Relaxed structures: amorphous Si68Al32 oxynitride with 25% N

A learned potential made each cell by melting and quenching, and DFT then relaxed it at 0 K.

A cell of the glass, with its volume free (Al12N16O46Si26), relaxed in r2SCAN+rVV10:
100
Lattice="10.5228 0 0 0 10.5228 0 0 0 10.5228" pbc="T T T"
O 1.809 0.439 0.016
O 0.475 3.066 0.215
N 4.238 4.453 0.397
Si 6.88 7.377 0.376
O 3.271 7.448 0.492
Si 9.738 8.689 0.507
Si 4.142 8.801 0.592
O 8.4 7.757 0.672
O 0.542 7.792 0.762
O 6.835 3.004 0.965
Si 1.833 6.812 0.97
O 6.63 5.74 1.058
Al 8.404 0.736 1.2
N 5.762 8.456 1.185
Si 2.707 0.619 1.33
O 3.895 1.789 1.331
O 9.533 9.982 1.413
Si 3.937 3.39 1.621
O 3.425 9.755 1.741
O 9.332 2.074 1.845
Al 0.681 2.639 1.872
Si 6.861 4.293 1.92
O 2.405 3.664 2.203
N 7.064 0.273 2.395
O 1.612 1.182 2.434
O 5.272 3.995 2.643
N 1.999 6.419 2.587
Si 6.282 9.287 2.608
N 8.051 4.165 3.098
Si 8.997 2.766 3.293
O 0.831 9.056 3.416
Al 2.323 4.924 3.502
O 6.909 8.201 3.631
O 5.198 10.119 3.641
N 0.148 2.891 3.69
Al 1.897 7.754 3.779
Si 6.607 0.911 3.943
O 5.562 2.096 4.246
Al 1.42 1.392 4.267
O 8.223 1.666 4.288
O 3.444 8.29 4.272
Si 5.23 3.686 4.369
N 3.637 4.133 4.57
Si 3.906 9.767 4.62
O 2.887 0.47 4.679
O 1.117 5.112 4.772
O 8.5 6.525 4.803
Si 0.137 9.334 4.835
Al 8.024 4.893 4.9
Si 7.912 7.984 4.941
N 9.026 9.226 4.955
Si 0.334 3.774 5.184
O 6.352 4.467 5.16
O 6.889 0.155 5.441
N 0.293 0.442 5.42
Al 8.845 0.428 5.579
O 9.33 3.954 5.659
O 1.037 8.137 5.684
N 1.569 2.759 5.975
Si 2.966 3.836 6.094
O 4.616 9.679 6.097
N 7.069 8.201 6.485
Si 6.226 9.672 6.585
O 2.753 5.322 6.789
Al 1.337 0.979 6.91
O 4.147 3.058 6.937
O 5.264 6.406 6.911
O 8.527 0.724 7.268
O 7.75 5.689 7.337
Si 1.456 8.118 7.304
Si 3.755 6.417 7.441
Si 6.657 6.933 7.583
N 3.104 7.952 7.598
O 1.2 9.698 7.744
O 3.09 0.81 7.77
Al 4.043 9.659 8.036
O 0.525 6.995 8.061
O 5.834 10.008 8.079
Si 3.846 2.205 8.297
O 8.591 3.174 8.25
O 0.5 4.25 8.29
N 0.242 1.517 8.52
Si 9.012 1.612 8.47
Si 8.169 4.711 8.56
O 4.014 5.61 8.886
Si 0.337 5.697 9.033
O 5.196 2 9.118
N 2.644 3.116 9.139
Si 0.945 2.949 9.215
O 6.736 4.272 9.28
N 6.393 6.989 9.319
Al 0.728 10.374 9.334
O 9.262 5.537 9.465
O 9.911 9.316 9.552
Al 6.656 2.522 9.834
Si 2.985 4.669 9.817
O 4.004 9.595 9.767
O 8.109 1.327 9.896
Al 5.515 5.41 9.957
N 1.594 5.612 10.231

A cell of the glass, with its volume free (Al13N15O47Si25), relaxed in r2SCAN+rVV10:
100
Lattice="10.646 0 0 0 10.646 0 0 0 10.646" pbc="T T T"
O 6.595 10.59 0.011
Si 0.043 10.462 0.092
O 3.493 6.25 0.277
Al 5.06 6.873 0.347
O 5.256 8.619 0.42
Si 0.606 4.058 0.615
O 3.11 1.866 0.821
Al 9.546 7.304 0.946
O 7.834 8.02 0.92
Al 4.974 10.314 0.936
O 0.591 5.456 1.398
O 6.085 6.03 1.443
O 0.217 2.747 1.49
O 3.51 9.847 1.83
O 0.207 10.64 1.788
O 0.317 7.952 1.95
Si 7.264 6.906 2.107
O 5.133 1.105 2.221
N 8.805 6.226 2.256
Si 0.374 1.581 2.644
Al 3.437 1.972 2.55
Al 1.307 6.558 2.621
O 2.855 7.326 2.73
Si 0.299 9.268 2.91
Si 3.132 8.896 3.079
O 1.852 1.543 3.187
O 7.375 10.573 3.278
Si 6.3 1.093 3.383
O 7.111 2.475 3.414
O 6.652 7.656 3.364
O 9.871 1.386 3.733
Si 9.397 5.73 3.75
O 1.679 9.431 3.665
O 9.683 9.275 3.83
N 3.667 3.299 3.886
O 9.118 4.11 3.924
Al 8.822 0.049 4.231
N 0.373 6.17 4.163
N 4.252 9.029 4.33
Si 7.688 3.579 4.454
Al 4.845 4.543 4.501
O 6.521 4.672 4.498
Al 5.523 7.742 4.601
O 5.497 0.873 4.796
O 4.431 6.282 4.838
O 8.446 6.346 4.924
Si 2.791 3.347 5.371
Si 4.984 10.082 5.362
O 1.449 4.242 5.552
Si 0.867 5.759 5.755
O 6.255 9.047 5.821
O 8.527 0.321 6.052
N 7.85 2.971 6.063
O 2.436 2.022 6.249
N 3.988 4.292 6.332
Si 3.776 6.076 6.4
Si 8.864 6.786 6.396
O 8.88 8.381 6.444
N 2.18 6.714 6.529
O 4.212 10.5 6.721
Si 8.882 1.787 6.775
N 10.22 5.85 6.931
Al 7.629 9.491 6.989
O 5.054 6.771 7.166
N 10.433 2.081 7.345
Si 1.389 1.577 7.411
O 5.381 2.22 7.428
Si 6.906 3.046 7.504
O 7.699 6.412 7.469
O 1.633 10.632 7.595
Si 4.988 0.626 7.901
Si 4.517 3.884 8.024
Si 1.651 7.454 8.044
O 6.464 10.642 7.982
N 6.15 4.443 8.106
Si 6.268 6.154 8.102
O 0.255 8.362 8.115
N 8.036 2.075 8.382
O 3.619 5.174 8.57
O 2.805 8.509 8.57
Al 10.376 5.566 8.782
O 1.835 2.174 8.912
N 8.146 9.195 8.854
Si 2.481 10.066 8.866
Al 9.806 2.367 9.119
Si 9.596 8.351 9.081
N 3.879 0.436 9.24
N 1.358 6.234 9.179
O 4.264 3.023 9.398
Al 7.842 0.426 9.46
O 6.157 6.97 9.505
O 9.416 6.791 9.726
Si 3.173 1.959 9.891
O 10.228 4.015 9.854
Si 2.651 5.442 9.864
N 9.602 0.882 10.117
Al 6.858 8.734 10.242
O 1.561 10.33 10.194
O 2.084 4.065 10.581
O 10.108 8.927 10.57

A cell of the glass, with its volume free (Al12N16O48Si27), relaxed in r2SCAN+rVV10:
103
Lattice="11.1727 0 0 0 11.1727 0 0 0 11.1727" pbc="T T T"
Al 9.226 1.506 0.061
O 9.084 5.583 0.198
O 5.466 7.861 0.395
Al 4.215 6.581 0.465
O 9.813 10.851 0.526
O 6.383 3.956 0.704
O 7.195 9.784 0.93
O 5.552 0.684 0.968
O 8.689 2.754 1.062
Al 8.914 9.456 1.155
N 0.187 4.661 1.34
Si 9.802 5.379 1.661
Si 7.549 3.613 1.807
Si 6.223 10.722 1.919
O 10.22 6.885 2.24
N 4.348 6.473 2.272
Al 5.49 7.94 2.27
N 8.39 4.9 2.577
O 7.098 7.347 2.586
N 5.154 9.708 2.672
O 7.419 0.267 2.774
Si 0.944 4.095 2.759
O 2.544 4.368 2.803
O 6.693 2.811 2.933
O 9.503 9.236 2.874
O 3.031 0.717 3.225
O 0.891 2.436 3.262
Si 3.218 5.795 3.257
O 1.805 6.681 3.306
Si 7.632 6.152 3.503
Al 3.717 10.326 3.511
O 9.064 2.064 3.632
Si 9.868 7.727 3.56
O 2.421 9.207 3.626
Si 7.527 1.628 3.669
O 0.479 0.045 3.81
O 11.022 4.493 3.911
Si 1.675 1.102 3.966
Al 10.421 2.869 4.228
Si 1.64 7.996 4.217
Al 10.374 10.207 4.229
O 8.794 6.901 4.416
O 6.493 5.567 4.514
N 11.103 8.377 4.618
O 5.087 7.865 4.851
N 3.756 5.597 4.952
N 6.945 1.236 5.188
Si 5.312 6.312 5.348
O 4.152 10.405 5.368
O 9.344 10.811 5.427
N 6.969 9.595 5.626
N 2.106 1.244 5.704
O 10.699 2.219 5.743
Si 5.422 9.207 5.777
N 1.93 7.475 5.852
Si 7.826 10.942 5.916
Si 2.759 6.091 6.22
Si 0.291 7.793 6.349
Si 3.344 0.239 6.472
Si 6.317 1.509 6.686
Si 0.698 1.745 6.667
N 10.664 6.446 6.752
O 8.295 4.947 6.992
N 5.601 6.213 7.029
N 4.672 1.092 7.221
O 5.943 3.114 7.319
O 4.87 8.814 7.252
O 0.363 9.074 7.307
N 7.501 0.586 7.48
Si 9.338 6.021 7.502
O 0.265 0.495 7.567
O 0.885 3.042 7.646
Al 6.678 4.831 7.605
O 2.586 10.549 7.633
N 2.549 5.393 7.679
Si 1.019 10.332 8.065
Si 5.346 7.55 8.164
Si 4.659 2.422 8.253
Si 1.925 3.978 8.351
O 3.261 3.048 8.546
O 8.975 6.545 8.953
Si 7.877 11.094 8.992
O 4.088 7.248 9.128
O 6.625 7.865 9.069
N 9.239 10.23 9.137
O 6.683 4.635 9.311
Al 3.041 5.94 9.458
O 0.744 10.26 9.669
O 6.422 10.484 9.711
O 5.328 2.42 9.822
O 1.6 4.618 9.809
Si 10.447 10.92 10.037
O 7.795 1.241 10.162
O 10.567 1.382 10.157
Si 5.739 4.1 10.444
O 4.4 5.019 10.543
Si 9.477 6.868 10.457
O 11.076 6.925 10.535
Al 6.105 0.881 10.567
Al 6.732 8.717 10.59
Al 0.966 5.674 11.15
O 2.516 6.546 11.097
O 8.65 8.158 11.083

A cell of the glass, with its volume free (Al12N16O48Si27), relaxed in r2SCAN+rVV10:
103
Lattice="10.8347 0 0 0 10.8347 0 0 0 10.8347" pbc="T T T"
O 5.987 2.196 0.115
Si 6.541 8.01 0.131
O 7.326 9.412 0.183
O 1.305 10.312 0.167
O 3.35 2.551 0.349
Si 4.521 1.498 0.54
O 2.569 8.042 0.637
O 7.656 4.31 1.002
O 8.402 1.625 1.072
Si 7.153 2.755 1.1
Al 2.339 3.758 1.056
O 2.862 5.422 1.13
Al 8.074 10.551 1.206
O 0.276 1.327 1.3
O 9.69 9.979 1.332
O 9.115 6.405 1.465
Si 0.34 10.498 1.476
O 6.202 7.353 1.626
Si 2.61 6.863 1.745
O 4.608 1.022 2.108
Si 8.612 5.085 2.187
Al 9.718 2.002 2.308
O 1.092 6.947 2.374
O 6.993 10.706 2.525
O 6.565 2.563 2.598
O 2.036 3.414 2.744
O 1.023 9.675 2.714
Si 6.009 1.054 2.923
N 9.246 3.65 2.939
Si 5.386 6.946 2.953
O 5.376 5.299 3.11
N 3.714 7.379 3.05
Si 0.661 8.204 3.266
O 9.907 1.021 3.703
O 9.987 8.041 3.729
N 8.303 5.741 3.814
Si 2.318 2.864 4.215
O 5.933 7.748 4.306
N 2.019 1.186 4.422
Si 8.444 4.101 4.395
O 5.904 1.059 4.504
Si 5.202 4.414 4.463
Si 3.415 8.232 4.55
Si 9.186 6.941 4.594
O 1.645 7.983 4.616
N 3.916 9.866 4.646
N 3.934 3.298 4.836
O 6.77 3.843 4.807
Al 0.25 1.325 4.873
O 0.837 3.181 5.099
Si 2.861 0.178 5.425
Si 5.225 10.759 5.415
O 8.264 7.85 5.55
O 5.139 5.479 5.675
O 10.297 6.261 5.665
Si 6.693 8.191 5.692
N 8.945 3.795 5.986
Al 1.198 6.74 5.981
N 6.475 9.833 6.069
N 3.561 7.659 6.182
N 4.15 0.903 6.342
Si 4.321 2.589 6.483
O 2.03 5.324 6.455
N 1.844 10.236 6.526
Al 10.65 3.213 6.56
Al 7.138 3.946 6.657
N 10.572 1.337 6.773
Si 4.743 6.577 6.803
O 5.781 2.984 7.055
N 6.196 7.373 7.135
Al 9.447 5.348 7.221
O 0.971 7.828 7.324
Al 2.534 8.726 7.359
O 3.199 3.251 7.48
Si 0.976 0.329 7.583
O 7.666 5.357 7.625
Si 6.946 10.061 7.715
O 7.921 0.557 7.81
Si 2.828 4.813 7.772
N 10.61 4.193 8.03
O 4.157 5.728 8.036
Si 9.485 0.742 8.087
O 9.322 6.956 8.113
O 10.432 10.135 8.079
O 7.929 8.853 8.176
Si 7.548 7.121 8.254
Al 10.442 8.329 8.334
O 5.566 10.205 8.52
O 1.558 1.086 8.855
N 2.928 9.155 9.067
O 2.035 5.043 9.155
O 9.841 1.411 9.495
Si 0.527 4.522 9.479
Si 4.474 9.682 9.615
O 0.361 8.214 9.893
N 7.436 6.922 9.966
Al 0.618 1.58 10.275
O 10.457 5.547 10.275
O 5.103 8.353 10.304
Si 1.796 8.855 10.315
O 4.28 0.132 10.566
O 0.905 3.342 10.638
Al 9.073 6.443 10.593

A cell of the glass, with its volume free (Al12N16O46Si26), relaxed in r2SCAN+rVV10:
100
Lattice="10.7348 0 0 0 10.7348 0 0 0 10.7348" pbc="T T T"
O 10.197 2.25 0.122
O 6.664 6.86 0.23
O 5.354 2.577 0.447
Si 8.748 2.97 0.375
O 7.806 1.662 0.536
Si 6.23 1.277 0.746
N 3.539 10.38 0.801
Si 5.29 7.595 0.907
Si 1.854 10.498 1.048
O 3.418 4.206 1.324
Si 1.79 4.823 1.357
Si 0.738 7.625 1.394
O 4.321 6.495 1.521
O 9.83 7.627 1.612
N 8.693 4.008 1.743
O 1.33 9.089 1.762
O 1.626 0.883 2.144
O 5.558 8.647 2.066
O 1.12 3.634 2.17
Al 7.519 5.345 2.184
N 1.416 6.264 2.183
Al 4.68 10.144 2.205
N 6.064 0.626 2.344
O 5.942 4.704 2.404
Si 4.404 5.111 2.359
O 8.383 9.554 2.712
Si 8.996 8.059 2.926
Al 1.611 2.259 3.109
Si 7.407 0.08 3.245
Al 9.264 3.135 3.238
N 7.875 6.785 3.345
N 8.508 1.37 3.647
O 3.524 5.055 3.682
Al 2.12 6.089 3.921
O 3.83 10.073 3.92
O 0.047 2.353 3.974
O 3.045 7.565 4.085
O 10.169 8.116 4.121
O 2.768 2.096 4.389
O 0.133 10.589 4.368
Si 9.908 1.094 4.508
N 6.691 9.99 4.616
O 9.253 4.092 4.793
Si 2.959 8.898 4.851
Si 7.506 6.508 5.008
Si 5.116 10.294 5.021
O 6.531 5.217 5.151
Si 10.688 9.207 5.196
N 1.172 5.76 5.502
O 1.558 9.077 5.634
Si 3.688 2.152 5.661
Al 10.136 5.388 5.733
N 4.941 0.974 5.833
O 4.489 3.55 5.756
O 8.859 6.541 5.865
O 6.637 7.689 5.931
O 4.301 9.009 5.944
Si 5.983 4.033 6.135
Al 7.597 9.281 6.053
O 9.612 1.465 6.208
N 7.067 2.731 6.216
Al 8.79 3.115 6.217
N 9.445 9.518 6.331
Al 4.978 7.514 6.692
Si 6.293 1.382 6.898
Si 2.084 5.684 6.942
N 3.746 6.184 7.006
O 2.84 1.812 7.075
N 7.333 0.02 7.274
Si 9.114 0.181 7.288
O 9.455 4.367 7.307
O 1.883 4.159 7.537
O 5.897 4.643 7.622
O 5.543 1.851 8.224
O 1.379 6.543 8.157
Si 1.987 2.741 8.271
Si 4.758 5.578 8.269
O 5.618 7.077 8.362
Al 3.963 1.25 8.545
O 0.563 1.997 8.486
O 7.865 6.075 8.696
O 3.868 10.271 8.749
Si 8.937 4.897 8.807
N 9.292 0.382 8.95
O 7.595 8.667 9.118
Al 7.506 10.41 9.284
Si 6.992 7.233 9.362
N 3.021 2.451 9.524
O 10.145 5.572 9.57
Si 0.891 6.173 9.64
Si 10.638 1.133 9.743
O 8.338 3.691 9.684
O 4.373 5.041 9.687
Si 4.497 9.924 10.199
O 4.662 8.292 10.321
N 6.036 10.714 10.349
O 0.945 0.093 10.439
Al 4.079 3.504 10.505
O 1.636 4.983 10.477
O 0.935 7.509 10.516

A cell of the glass, with its volume free (Al13N15O47Si25), relaxed in r2SCAN+rVV10:
100
Lattice="10.8128 0 0 0 10.8128 0 0 0 10.8128" pbc="T T T"
Al 10.45 3.364 0.078
Si 3.739 6.915 0.099
Al 2.737 3.938 0.19
O 2.226 2.192 0.329
Al 1.969 9.22 0.251
Si 6.164 1.683 0.544
Al 3.668 1.128 0.767
O 3.808 5.406 0.838
O 4.4 8.024 1.108
O 5.387 0.523 1.457
O 6.896 2.661 1.637
O 10.65 3.21 1.774
O 2.241 9.337 2.075
O 2.388 4.04 2.223
Si 3.732 8.444 2.529
O 3.122 0.812 2.583
Al 3.528 5.327 2.647
Si 0.839 3.868 2.797
Si 6.377 2.98 3.138
Al 4.812 0.37 3.15
O 5.604 4.495 3.233
N 3.168 7.038 3.206
Si 2.007 10.568 3.214
O 0.387 5.364 3.262
O 4.704 9.464 3.276
O 0.567 0.473 3.394
O 5.351 1.906 3.747
O 0.9 2.974 4.137
O 7.634 3.086 4.124
Si 0.289 1.561 4.593
O 3.765 5.255 4.647
O 9.956 7.298 4.578
O 2.361 9.862 4.564
Si 5.401 5.248 4.705
Si 0.111 5.969 4.731
O 5.905 6.788 4.683
Si 2.987 6.823 4.896
O 9.54 1.608 4.958
Si 8.094 2.177 5.404
N 1.471 6.531 5.522
O 10.115 4.887 5.645
O 3.712 8.103 5.638
O 6.595 9.185 5.71
O 4.083 0.1 5.909
N 7.02 0.94 5.854
Si 6.498 7.609 5.947
Si 9.293 7.961 5.883
O 1.096 1.249 5.976
O 6.05 4.601 5.975
N 9.221 9.68 5.965
Si 3.044 9.608 6.148
O 7.997 7.076 6.21
Si 7.653 10.279 6.365
Al 5.312 1.03 6.706
N 8.188 3.251 6.744
O 2.395 3.554 6.777
N 1.441 9.262 6.832
Si 9.662 4.111 6.992
O 3.66 6.145 7.115
Al 1.171 7.4 7.131
Si 10.659 9.708 7.057
Si 1.397 2.356 7.164
Si 6.661 3.829 7.277
O 10.232 7.926 7.274
O 5.862 7.302 7.43
O 5.429 2.724 7.461
O 10.765 3.044 7.496
Al 2.606 4.928 7.856
Si 4.212 7.455 7.93
N 3.778 9.083 7.897
O 7.361 10.297 7.989
O 9.413 5.202 8.155
O 10.266 10.685 8.239
O 4.667 0.745 8.403
O 2.021 1.574 8.441
N 1.361 6.156 8.423
N 6.8 4.697 8.691
Al 4.309 2.514 8.946
Al 6.237 6.398 9.031
O 3.289 3.988 9.238
Si 4.238 10.138 9.152
Si 8.335 5.081 9.372
N 4.585 6.875 9.492
Si 7.152 10.251 9.602
O 5.686 9.627 9.834
Al 9.941 0.023 9.942
N 7.84 6.704 9.851
Al 1.498 0.997 10.026
Si 0.994 6.354 10.027
Si 8.954 7.865 10.118
O 10.544 1.71 10.193
N 8.599 9.49 10.211
O 7.238 0.927 10.336
O 10.397 7.236 10.339
N 3.122 10.548 10.395
O 8.968 4.151 10.49
N 4.797 2.371 10.69
O 1.012 4.754 10.673
O 0.608 10.249 10.679
N 2.11 7.402 10.801
